Relaxed structures from a DFT study of interstitial H near the interface of amorphous Al2O3 on amorphous InGaZn4O7

They can include metastable forms and reference structures, such as a clean host or a free molecule. Learned potentials proposed many of the starting structures, and made any amorphous part.

A periodic cell (Al52Ga11HIn11O155Zn44, charge -1), relaxed in HSE06:
274
Lattice="11 0 0 0 11 0 0 0 25.5228" pbc="T T T"
Zn 0.537 1.301 0.04
O 5.542 3.743 0.238
H 4.437 6.792 0.237
O 8.643 7.744 0.184
Al 10.683 4.571 0.315
Zn 5.018 8.462 0.363
Ga 6.667 0.466 0.479
Zn 10.653 7.846 0.495
Zn 3.545 3.814 0.628
O 7.086 9.719 0.56
In 7.654 5.873 0.667
O 3.279 9.227 0.799
Zn 8.675 2.304 1.33
O 3.757 1.825 1.464
O 2.878 5.335 1.506
O 6.2 7.172 1.6
O 10.489 1.555 1.739
O 7.891 4.013 2.044
O 6.908 1.357 2.067
O 10.822 4.462 2.105
In 7.806 8.485 2.126
Zn 4.421 6.474 2.223
O 0.821 7.662 2.165
In 5.93 3.247 2.317
Zn 1.281 5.793 2.45
Zn 2.379 8.87 2.47
O 8.833 6.661 2.638
Zn 10.7 10.928 2.745
Ga 3.049 0.97 2.936
O 9.537 9.42 2.987
O 1.67 10.696 2.997
Zn 0.365 2.817 3.116
O 4.908 4.881 3.261
O 3.81 7.879 3.544
In 9.019 4.851 3.643
Zn 10.464 7.716 3.574
O 2.221 2.472 3.737
O 6.971 9.621 3.652
O 4.402 0.105 3.79
Zn 6.35 0.632 3.836
O 5.723 2.544 4.311
O 1.913 5.509 4.421
Zn 5.301 8.906 4.377
In 3.398 3.963 4.545
Ga 8.669 10.036 4.623
O 10.258 3.409 4.686
O 10.304 0.211 4.771
Zn 5.789 5.735 4.779
O 0.925 8.428 4.906
Zn 2.606 7.349 5.018
Zn 1.084 10.377 5.013
O 9.967 6.329 5.128
O 7.599 5.022 5.249
O 7.704 0.439 5.391
O 6.371 7.37 5.552
Zn 4.229 0.468 5.679
In 0.403 4.855 5.758
O 8.938 8.661 5.828
Zn 9.435 1.559 5.945
Ga 8.15 6.867 5.91
O 4.643 4.636 6.018
O 5.073 9.737 6.132
O 2.378 0.197 6.202
In 6.473 3.233 6.158
In 10.773 7.972 6.616
O 1.792 3.579 6.684
O 3.242 7.718 6.822
Zn 6.599 10.808 6.882
O 5.345 1.466 6.974
Zn 1.508 1.655 7.024
O 8.208 2.49 7.157
Zn 5.302 8.128 7.185
Zn 2.748 9.58 7.435
O 0.567 6.168 7.457
O 10.702 1.455 7.625
O 0.777 9.35 7.706
O 8.698 6.901 7.751
Zn 4.672 5.137 7.908
O 6.245 4.063 8.159
Zn 2.32 6.819 8.246
O 6.734 9.679 8.442
Zn 4.236 1.191 8.548
Ga 1.967 3.835 8.531
O 5.585 6.771 8.52
Zn 9.715 2.865 8.568
Zn 0.04 10.823 8.669
Zn 7.001 2.4 8.794
Zn 7.301 5.644 8.816
O 2.556 2.119 8.9
O 3.828 10.308 8.91
Zn 10.244 5.733 8.961
O 3.127 5.117 9.096
In 8.292 8.532 9.101
O 0.395 4.005 9.438
O 8.78 4.482 9.361
O 9.48 10.124 9.709
O 5.682 1.432 9.912
O 2.434 7.686 9.917
O 8.557 2.054 10.092
Zn 5.688 10.262 10.089
O 10.482 7.102 10.304
O 1.164 10.973 10.289
O 7.53 7.122 10.411
Zn 5.512 7.29 10.383
In 2.841 9.617 10.674
Ga 8.551 0.377 10.825
In 2.147 1.698 10.982
Ga 8.42 3.692 11.117
Ga 1.118 7.25 11.089
Zn 3.476 5.119 11.202
O 4.761 8.858 11.24
Ga 5.397 2.476 11.389
O 6.603 3.894 11.373
Zn 0.398 4.408 11.4
Zn 10.767 9.953 11.399
O 7.149 10.422 11.389
O 3.7 3.193 11.5
Zn 8.985 6.966 11.713
O 3.498 0.322 11.801
O 9.591 4.94 11.865
O 4.945 6.152 11.941
O 1.197 8.812 12.047
O 1.717 5.756 12.081
O 9.777 0.416 12.176
O 0.718 2.655 12.157
O 9.398 8.652 12.66
Zn 6.463 5.308 12.787
O 8.466 2.647 12.912
Zn 4.723 7.863 12.971
Zn 7.733 9.587 13.027
O 5.623 1.642 13.135
Ga 10.184 1.962 13.111
Al 4.11 0.542 13.409
O 7.99 6.243 13.63
Zn 0.019 8.581 13.697
Zn 9.664 5.305 13.814
O 3.012 7.542 13.902
Ga 7.109 2.424 14.123
Zn 4.3 3.251 14.084
Al 2.02 6.073 14.052
O 6.327 8.335 14.107
Zn 1.547 2.716 14.156
O 3.162 1.668 14.258
O 6.173 4.068 14.348
O 2.732 4.434 14.261
O 0.243 6.686 14.268
O 4.218 10.004 14.339
O 0.169 1.275 14.442
O 10.577 3.781 14.408
O 7.202 10.639 14.621
O 1.233 9.652 14.825
Al 7.548 7.326 14.983
Al 2.847 8.942 14.951
Al 5.774 9.77 15.262
Al 0.362 0.015 15.56
O 7.785 1.886 15.778
O 9.002 7.853 15.859
Al 8.116 0.179 15.992
O 4.341 5.677 16.04
O 1.843 6.007 16.026
O 9.711 10.437 15.967
Al 10.775 3.797 16.126
Al 5.89 4.773 16.064
Al 0.22 6.715 16.088
O 4.578 3.225 16.171
Al 2.971 4.415 16.176
O 6.801 6.375 16.238
O 1.499 3.252 16.285
O 5.32 0.165 16.57
O 10.108 5.444 16.607
O 3.164 8.455 16.598
O 6.321 8.893 16.702
O 7.39 4.16 16.97
Al 9.726 8.975 16.969
O 0.922 0.533 17.06
Al 4.831 1.775 17.141
O 0.331 8.212 17.066
O 9.844 2.894 17.238
Al 3.48 6.473 17.424
Al 7.957 2.547 17.526
Al 8.534 5.377 17.538
Al 1.622 1.99 17.556
O 7.728 10.984 17.728
Al 6.399 7.456 17.798
Al 1.921 8.69 17.85
O 3.285 1.525 17.984
O 3.066 4.706 17.965
Al 6.068 10.239 17.988
O 6.165 2.336 18.22
O 4.997 6.57 18.45
O 7.758 6.594 18.573
O 2.385 7.203 18.612
O 9.491 9.428 18.67
O 1.08 2.928 18.942
O 2.212 10.06 18.881
O 8.795 1.884 19.064
Al 10.186 3.08 19.09
O 9.138 4.569 19.082
O 5.999 8.812 19.081
Al 8.941 0.128 19.233
O 5.093 0.124 19.349
Al 3.329 0.352 19.325
Al 2.505 4.174 19.533
Al 5.724 3.066 19.746
O 6.433 4.664 20.044
O 3.932 3.054 20.144
O 1.112 5.306 20.053
Al 8.164 5.62 20.149
Al 5.184 5.91 20.077
Al 10.006 8.494 20.061
O 0.731 8.427 20.157
O 10.678 0.256 20.28
Al 2.002 6.966 20.321
O 9.354 6.97 20.454
Al 1.184 10.154 20.48
O 7.772 10.8 20.547
O 3.56 5.537 20.613
Al 5.058 8.601 20.561
Al 6.125 0.307 20.891
O 2.466 0.391 20.881
O 10.482 3.058 20.918
O 3.334 8.286 20.935
O 5.904 2.031 21.169
O 5.881 7.121 21.183
Al 0.517 4.392 21.408
Al 10.723 1.465 21.647
O 9.497 9.16 21.629
O 5.327 9.93 21.655
Al 4.274 2.574 21.887
O 2.139 3.79 21.995
O 8.345 5.539 22.005
O 1.814 6.663 22.117
Al 9.041 7.285 22.179
Al 8.433 10.482 22.218
O 0.934 10.056 22.413
O 9.22 1.139 22.506
Al 3.27 5.292 22.462
Al 2.299 0.309 22.724
Al 2.983 8.032 22.711
O 4.7 4.048 22.82
O 3.947 1.121 22.858
O 1.021 1.672 22.884
O 10.735 4.817 22.947
O 6.85 0.283 22.953
O 7.658 7.872 23.046
O 4.218 6.77 23.097
Al 5.995 7.164 23.098
Al 8.9 4.575 23.335
O 10.449 7.491 23.259
O 7.501 3.368 23.402
Al 10.622 9.287 23.419
O 3.316 9.734 23.42
Al 5.098 10.442 23.387
Al 7.869 1.653 23.516
Al 1.632 3.312 23.737
Al 0.8 6.357 23.669
O 8.98 9.934 23.882
O 2.229 5.108 24.011
Al 5.976 4.179 24.074
O 5.786 8.799 24.113
O 6.523 5.829 24.254
O 2.015 7.792 24.267
Al 7.743 8.853 24.575
O 3.033 2.766 24.661
O 2.117 0.332 24.971
O 5.104 0.362 25.025
Al 2.154 9.482 24.972
O 0.411 3.166 25.078
O 9.059 4.699 25.113
O 0.33 9.484 25.104
O 8.034 1.45 25.231
Al 3.612 1.258 25.275
Zn 2.925 6.412 25.326
O 0.348 6.11 25.419

A periodic cell (Al52Ga11HIn11O155Zn44, charge -1), relaxed in HSE06:
274
Lattice="11 0 0 0 11 0 0 0 25.5228" pbc="T T T"
Zn 0.825 1.548 0.139
O 8.557 7.725 0.213
Al 10.547 4.637 0.38
Zn 2.252 7.001 0.37
Zn 5.063 8.764 0.406
Ga 6.587 0.478 0.495
Zn 10.507 7.857 0.465
In 7.402 5.826 0.648
O 7.027 9.717 0.572
O 3.159 8.903 0.737
H 6.035 4.614 1.123
Zn 8.768 2.08 1.431
O 3.069 5.617 1.371
O 5.935 7.343 1.416
O 4.067 1.844 1.49
O 10.645 1.505 1.785
O 6.865 1.253 2.114
O 10.909 4.494 2.142
O 0.95 7.562 2.135
In 7.753 8.408 2.123
O 8.047 3.588 2.337
In 5.895 3.175 2.354
Zn 4.53 6.475 2.382
O 8.378 6.427 2.531
Zn 1.448 5.647 2.553
Zn 2.463 8.896 2.594
Zn 10.789 10.813 2.662
Ga 3.191 1.005 2.854
O 9.613 9.279 2.936
O 1.779 10.699 2.96
Zn 0.393 2.768 3.161
O 4.91 4.885 3.403
Zn 10.666 7.734 3.615
O 3.857 7.911 3.625
O 2.287 2.442 3.725
In 9.004 4.789 3.672
O 7.045 9.557 3.673
O 4.438 0.034 3.802
Zn 6.37 0.594 3.867
O 5.602 2.517 4.402
Zn 5.351 8.926 4.443
O 2.027 5.473 4.451
In 3.5 3.844 4.647
Ga 8.734 10.002 4.586
O 10.343 0.162 4.707
O 10.326 3.365 4.756
Zn 5.82 5.731 4.887
O 1.036 8.456 4.923
O 10.034 6.325 4.952
Zn 1.169 10.437 4.974
Zn 2.695 7.311 5.086
O 7.755 0.407 5.37
O 7.658 5.034 5.359
O 6.413 7.389 5.6
Zn 4.283 0.5 5.678
In 0.458 4.854 5.735
O 9.019 8.633 5.799
Zn 9.481 1.568 5.895
Ga 8.195 6.87 5.916
O 4.687 4.625 6.124
O 2.43 0.22 6.211
In 6.49 3.231 6.208
O 5.107 9.762 6.182
In 10.839 8.014 6.627
O 1.857 3.584 6.689
O 3.301 7.724 6.87
Zn 6.66 10.818 6.897
O 5.394 1.456 7.025
Zn 1.541 1.665 7.035
O 8.221 2.44 7.159
Zn 5.375 8.158 7.247
O 0.597 6.186 7.409
Zn 2.809 9.597 7.435
O 10.727 1.461 7.602
O 8.772 6.912 7.748
O 0.834 9.376 7.726
Zn 4.714 5.124 7.995
O 6.287 4.045 8.227
Zn 2.357 6.821 8.266
O 6.78 9.649 8.443
Zn 9.718 2.863 8.546
Ga 2.002 3.84 8.539
Zn 4.257 1.19 8.576
O 5.627 6.767 8.557
Zn 0.069 10.847 8.673
Zn 7.018 2.362 8.812
Zn 7.336 5.644 8.839
O 2.582 2.125 8.921
Zn 10.271 5.743 8.939
O 3.867 10.307 8.934
O 3.14 5.128 9.134
In 8.353 8.526 9.132
O 0.42 4.028 9.422
O 8.818 4.482 9.356
O 9.511 10.146 9.715
O 5.698 1.423 9.946
O 2.439 7.701 9.928
O 8.58 2.058 10.1
Zn 5.712 10.252 10.093
O 10.483 7.122 10.283
O 1.188 10.995 10.294
O 7.558 7.118 10.422
Zn 5.544 7.296 10.414
In 2.859 9.626 10.688
Ga 8.569 0.385 10.84
In 2.163 1.716 11.005
Ga 8.431 3.701 11.114
Ga 1.113 7.272 11.085
Zn 3.474 5.135 11.235
O 4.777 8.863 11.259
Ga 5.414 2.49 11.404
O 6.617 3.911 11.379
Zn 0.403 4.421 11.387
Zn 10.795 9.996 11.408
O 7.173 10.412 11.386
O 3.717 3.208 11.526
Zn 9.001 6.971 11.729
O 3.501 0.331 11.819
O 9.598 4.953 11.866
O 4.951 6.162 11.963
O 1.198 8.829 12.047
O 1.706 5.779 12.083
O 9.79 0.438 12.193
O 0.723 2.676 12.162
O 9.393 8.665 12.659
Zn 6.472 5.317 12.798
O 8.46 2.659 12.919
Zn 4.719 7.87 12.992
Zn 7.728 9.592 13.041
O 5.632 1.649 13.146
Ga 10.184 1.994 13.128
Al 4.118 0.561 13.423
O 7.991 6.258 13.641
Zn 0.009 8.602 13.693
Zn 9.665 5.32 13.818
O 2.998 7.569 13.905
Ga 7.105 2.442 14.136
Zn 4.293 3.28 14.082
Al 1.998 6.103 14.051
O 6.322 8.341 14.123
Zn 1.547 2.729 14.168
O 3.17 1.693 14.265
O 2.718 4.463 14.254
O 0.216 6.708 14.26
O 4.212 10.02 14.347
O 0.172 1.29 14.447
O 10.558 3.784 14.407
O 6.162 4.083 14.354
O 7.196 10.641 14.633
O 1.215 9.668 14.819
Al 7.55 7.339 14.995
Al 2.832 8.968 14.954
Al 5.763 9.782 15.275
Al 0.344 0.024 15.561
O 7.755 1.896 15.795
O 9.003 7.873 15.875
Al 8.094 0.193 16.009
O 4.333 5.723 16.019
O 1.82 6.053 16.003
O 9.694 10.461 15.983
Al 10.755 3.814 16.127
Al 5.867 4.792 16.072
Al 0.188 6.752 16.087
O 4.562 3.26 16.186
Al 2.954 4.458 16.154
O 1.485 3.272 16.275
O 6.823 6.379 16.257
O 5.316 0.187 16.573
O 10.084 5.462 16.599
O 3.145 8.505 16.61
O 6.286 8.899 16.717
O 7.356 4.165 16.976
Al 9.711 9.003 16.991
O 0.926 0.525 17.058
Al 4.814 1.795 17.149
O 0.319 8.25 17.076
O 9.82 2.899 17.225
Al 3.456 6.535 17.401
Al 1.609 1.997 17.54
Al 7.925 2.564 17.543
Al 8.49 5.403 17.521
O 7.707 10.977 17.742
Al 6.385 7.473 17.82
O 3.021 4.777 17.916
Al 1.901 8.76 17.869
O 3.264 1.525 17.975
Al 6.039 10.251 18.001
O 6.138 2.346 18.252
O 4.974 6.588 18.44
O 7.734 6.603 18.592
O 2.358 7.256 18.602
O 9.478 9.441 18.696
O 1.051 2.958 18.91
O 2.187 10.108 18.95
O 8.781 1.885 19.06
Al 10.16 3.09 19.07
O 9.11 4.574 19.06
O 5.992 8.824 19.101
Al 8.909 0.131 19.247
O 5.062 0.122 19.353
Al 3.308 0.403 19.371
Al 2.455 4.233 19.456
Al 5.646 3.079 19.773
O 3.832 3.105 20.031
O 1.072 5.329 20.027
O 6.399 4.666 20.052
Al 5.152 5.92 20.072
Al 10.004 8.51 20.09
Al 8.159 5.616 20.15
O 0.727 8.458 20.222
O 10.671 0.26 20.314
Al 2.004 6.989 20.312
O 9.335 6.983 20.459
O 3.495 5.607 20.555
Al 5.042 8.621 20.575
Al 1.2 10.19 20.567
O 7.729 10.835 20.562
Al 6.075 0.344 20.905
O 10.45 3.067 20.898
O 3.314 8.319 20.938
O 2.5 0.46 20.977
O 5.687 2.025 21.192
O 5.854 7.126 21.188
Al 0.525 4.372 21.362
Al 10.665 1.481 21.655
O 9.454 9.157 21.652
O 5.295 9.961 21.672
Al 3.953 2.677 21.807
O 2.148 3.758 21.98
O 8.399 5.498 22.007
O 1.808 6.648 22.104
Al 9.026 7.263 22.192
Al 8.397 10.486 22.226
Al 3.233 5.359 22.439
O 9.188 1.113 22.52
O 4.645 4.163 22.544
O 0.914 10.103 22.486
Al 2.983 8.067 22.709
Al 2.228 0.42 22.899
O 0.911 1.746 22.903
O 6.821 0.285 22.978
O 10.817 4.772 22.952
O 3.744 1.439 23.084
O 4.179 6.813 23.108
Al 5.952 7.106 23.101
O 7.639 7.766 23.101
O 7.56 3.333 23.337
O 10.436 7.477 23.264
Al 8.937 4.55 23.364
Al 10.59 9.288 23.447
O 3.344 9.756 23.411
Al 5.129 10.351 23.43
Al 7.879 1.622 23.576
Al 0.829 6.371 23.653
Al 1.356 3.395 23.758
Al 5.928 4.053 23.755
O 8.928 9.904 23.893
O 2.242 5.094 24.026
O 5.789 8.759 24.107
O 6.345 5.698 24.203
O 1.944 7.846 24.19
Al 7.7 8.823 24.583
O 2.162 0.337 24.912
Al 2.111 9.554 24.918
O 5.045 0.265 25.026
O 5.067 3.148 24.987
O 0.005 3.216 25.008
Al 3.87 1.674 25.079
O 2.453 2.772 25.066
O 8.966 4.877 25.116
O 0.288 9.446 25.148
O 7.989 1.438 25.287
O 0.344 6.139 25.43
Zn 3.492 4.338 25.517

A periodic cell (Al52Ga11HIn11O155Zn44, net moment 1 μB), relaxed in HSE06:
274
Lattice="11 0 0 0 11 0 0 0 25.5228" pbc="T T T"
Zn 3.161 4.401 0.128
Zn 0.559 1.335 0.234
O 8.56 7.756 0.16
Al 10.68 4.585 0.325
Zn 10.503 7.926 0.433
Zn 5.069 8.61 0.363
Ga 6.619 0.469 0.522
Zn 2.172 7.093 0.458
In 7.595 5.822 0.642
O 7.02 9.72 0.572
O 3.193 8.89 0.77
O 2.972 5.666 1.449
O 5.99 7.184 1.398
Zn 8.609 2.254 1.499
O 3.972 1.925 1.661
O 10.41 1.535 1.826
O 6.867 1.321 2.127
O 7.698 3.954 2.057
O 10.855 4.474 2.104
O 0.87 7.628 2.094
In 7.738 8.431 2.123
In 5.704 3.14 2.448
Zn 4.481 6.514 2.425
O 8.612 6.543 2.501
Zn 1.307 5.717 2.619
Zn 2.394 8.957 2.65
Zn 10.749 10.883 2.842
O 1.695 10.736 2.9
Ga 3.051 0.999 3.029
O 9.528 9.348 2.96
Zn 0.308 2.793 3.171
O 4.819 4.846 3.354
In 8.891 4.819 3.644
Zn 10.516 7.728 3.579
O 3.787 7.917 3.629
O 6.951 9.557 3.652
O 4.393 0.035 3.81
O 2.168 2.48 3.77
Zn 6.331 0.582 3.886
O 5.594 2.472 4.446
O 1.898 5.505 4.48
Zn 5.276 8.933 4.475
Ga 8.646 9.997 4.614
O 10.165 3.385 4.691
O 10.274 0.158 4.797
In 3.324 3.897 4.755
Zn 5.723 5.718 4.883
O 0.915 8.411 4.884
O 9.922 6.325 5.005
Zn 2.589 7.339 5.103
O 7.554 5.022 5.299
O 7.682 0.401 5.385
Zn 0.935 10.328 5.41
O 6.333 7.381 5.58
Zn 4.284 0.548 5.696
In 0.319 4.835 5.771
O 8.918 8.637 5.818
Zn 9.417 1.57 5.933
Ga 8.113 6.869 5.923
O 4.637 4.634 6.127
O 2.439 0.272 6.208
In 6.459 3.231 6.231
O 5.045 9.774 6.21
In 10.731 7.94 6.632
O 1.829 3.617 6.67
O 3.257 7.747 6.863
Zn 6.619 10.816 6.935
O 5.388 1.465 7.061
Zn 1.54 1.69 7.062
O 8.196 2.456 7.177
Zn 5.354 8.162 7.264
O 0.558 6.18 7.444
O 0.75 9.533 7.431
Zn 2.859 9.629 7.418
O 10.717 1.49 7.599
O 8.727 6.907 7.745
Zn 4.691 5.129 8.011
O 6.258 4.05 8.235
Zn 2.337 6.813 8.251
Ga 1.976 3.866 8.54
O 6.74 9.623 8.451
Zn 4.241 1.208 8.601
Zn 9.709 2.875 8.557
O 5.602 6.769 8.562
Zn 0.045 10.853 8.657
Zn 7.002 2.369 8.832
O 2.566 2.153 8.918
Zn 7.313 5.641 8.862
Zn 10.248 5.732 8.979
O 3.847 10.326 8.952
O 3.116 5.147 9.148
In 8.327 8.522 9.149
O 0.404 4.025 9.439
O 8.793 4.48 9.37
O 9.51 10.137 9.701
O 2.348 7.766 9.869
O 5.689 1.413 9.963
O 8.574 2.053 10.099
Zn 5.698 10.251 10.104
O 10.455 7.141 10.289
O 1.172 10.982 10.266
O 7.54 7.108 10.437
Zn 5.533 7.293 10.421
In 2.848 9.63 10.704
Ga 8.572 0.38 10.832
In 2.144 1.708 10.992
Ga 8.43 3.691 11.125
Ga 1.094 7.278 11.082
Zn 3.473 5.117 11.248
O 4.758 8.857 11.261
Ga 5.408 2.484 11.415
O 6.613 3.9 11.383
Zn 0.409 4.414 11.402
Zn 10.787 9.981 11.407
O 7.186 10.386 11.37
O 3.709 3.195 11.538
Zn 8.989 6.97 11.743
O 3.469 0.331 11.841
O 9.603 4.947 11.865
O 4.946 6.154 11.965
O 1.709 5.786 12.071
O 1.199 8.828 12.062
O 9.791 0.429 12.189
O 0.728 2.668 12.172
O 9.407 8.661 12.672
Zn 6.474 5.313 12.791
O 8.466 2.646 12.91
Zn 4.729 7.862 12.992
Zn 7.748 9.594 13.034
Ga 10.19 1.98 13.132
O 5.628 1.64 13.153
Al 4.109 0.554 13.437
O 7.998 6.249 13.632
Zn 0.025 8.598 13.708
Zn 9.667 5.301 13.811
O 3.006 7.554 13.895
Al 2.007 6.091 14.038
Ga 7.113 2.433 14.126
Zn 4.304 3.273 14.074
O 6.337 8.338 14.117
Zn 1.562 2.711 14.159
O 2.726 4.451 14.245
O 3.184 1.681 14.311
O 0.227 6.689 14.252
O 0.189 1.269 14.443
O 10.548 3.759 14.408
O 6.183 4.077 14.35
O 4.223 10.005 14.351
O 7.213 10.645 14.622
O 1.238 9.65 14.861
Al 7.563 7.329 14.983
Al 2.854 8.942 14.954
Al 5.787 9.773 15.257
Al 0.364 0.022 15.577
O 7.791 1.896 15.781
O 9.023 7.848 15.863
Al 8.121 0.19 15.993
O 4.349 5.71 16.012
O 1.832 6.032 16.004
O 9.712 10.44 15.977
Al 10.761 3.798 16.121
Al 2.966 4.453 16.147
Al 5.89 4.786 16.061
Al 0.196 6.723 16.071
O 4.587 3.262 16.17
O 6.823 6.381 16.247
O 1.493 3.28 16.273
O 5.327 0.177 16.56
O 10.101 5.441 16.602
O 3.179 8.432 16.598
O 6.337 8.906 16.707
O 7.387 4.167 16.986
Al 9.725 8.979 16.976
O 0.897 0.561 17.081
Al 4.835 1.795 17.111
O 0.324 8.205 17.077
O 9.844 2.895 17.249
Al 3.496 6.514 17.395
Al 1.614 2.02 17.536
Al 7.956 2.552 17.526
Al 8.531 5.389 17.536
O 7.727 0.006 17.734
Al 6.411 7.468 17.799
Al 1.915 8.668 17.829
O 3.279 1.542 17.94
O 3.065 4.75 17.927
Al 6.069 10.25 17.974
O 6.163 2.343 18.212
O 5.008 6.58 18.437
O 7.767 6.61 18.58
O 2.408 7.213 18.623
O 9.477 9.439 18.677
O 2.204 10.047 18.844
O 1.086 2.961 18.931
O 8.784 1.904 19.083
Al 10.184 3.087 19.093
O 9.155 4.588 19.097
O 5.988 8.832 19.087
Al 8.927 0.144 19.232
Al 3.317 0.349 19.245
O 5.074 0.131 19.32
Al 2.503 4.207 19.47
Al 5.727 3.109 19.717
O 3.929 3.122 20.072
O 6.44 4.702 20.062
O 1.132 5.31 20.064
Al 8.175 5.641 20.148
Al 5.183 5.946 20.071
Al 10.001 8.515 20.068
O 0.725 8.424 20.16
O 10.669 0.254 20.261
Al 2.024 6.977 20.328
Al 1.177 10.155 20.422
O 9.332 7.007 20.469
O 3.558 5.599 20.62
Al 5.038 8.652 20.567
O 7.751 10.823 20.56
O 2.446 0.431 20.793
Al 6.093 0.351 20.844
O 10.515 3.031 20.936
O 3.311 8.348 20.974
O 5.864 2.067 21.139
O 5.848 7.165 21.192
Al 0.576 4.354 21.394
Al 10.739 1.427 21.654
O 9.508 9.19 21.653
O 5.297 9.997 21.658
Al 4.197 2.638 21.81
O 2.204 3.747 22.004
O 8.369 5.568 22.028
O 1.831 6.658 22.131
Al 9.024 7.309 22.192
Al 8.399 10.488 22.225
O 0.938 10.094 22.365
O 9.249 1.112 22.536
Al 3.278 5.353 22.478
Al 2.341 0.326 22.587
O 4.707 4.105 22.73
Al 2.971 8.075 22.743
O 3.936 1.173 22.787
O 1.06 1.639 22.911
O 10.808 4.798 22.94
O 6.839 0.325 22.993
O 7.625 7.923 23.022
O 4.2 6.832 23.149
Al 5.957 7.229 23.083
O 7.62 3.376 23.26
Al 9.009 4.572 23.291
O 10.437 7.499 23.272
Al 10.612 9.318 23.373
Al 5.066 10.563 23.38
Al 7.901 1.658 23.523
O 3.259 9.846 23.463
Al 1.633 3.256 23.719
Al 0.831 6.375 23.656
Al 6.101 4.223 23.788
O 8.954 9.952 23.899
O 2.232 5.091 24.032
O 5.747 8.869 24.088
O 6.47 5.862 24.222
O 1.943 7.874 24.225
Al 7.696 8.887 24.555
O 3.074 2.807 24.721
Al 2.124 9.604 24.983
O 5.041 0.391 25.078
O 0.455 3.178 25.114
O 9.078 4.716 25.08
O 0.303 9.554 25.078
O 7.889 1.587 25.272
O 2.191 0.38 25.397
O 5.863 3.51 25.439
O 0.339 6.157 25.419
Al 3.649 1.388 25.518
H 6.639 2.918 25.49
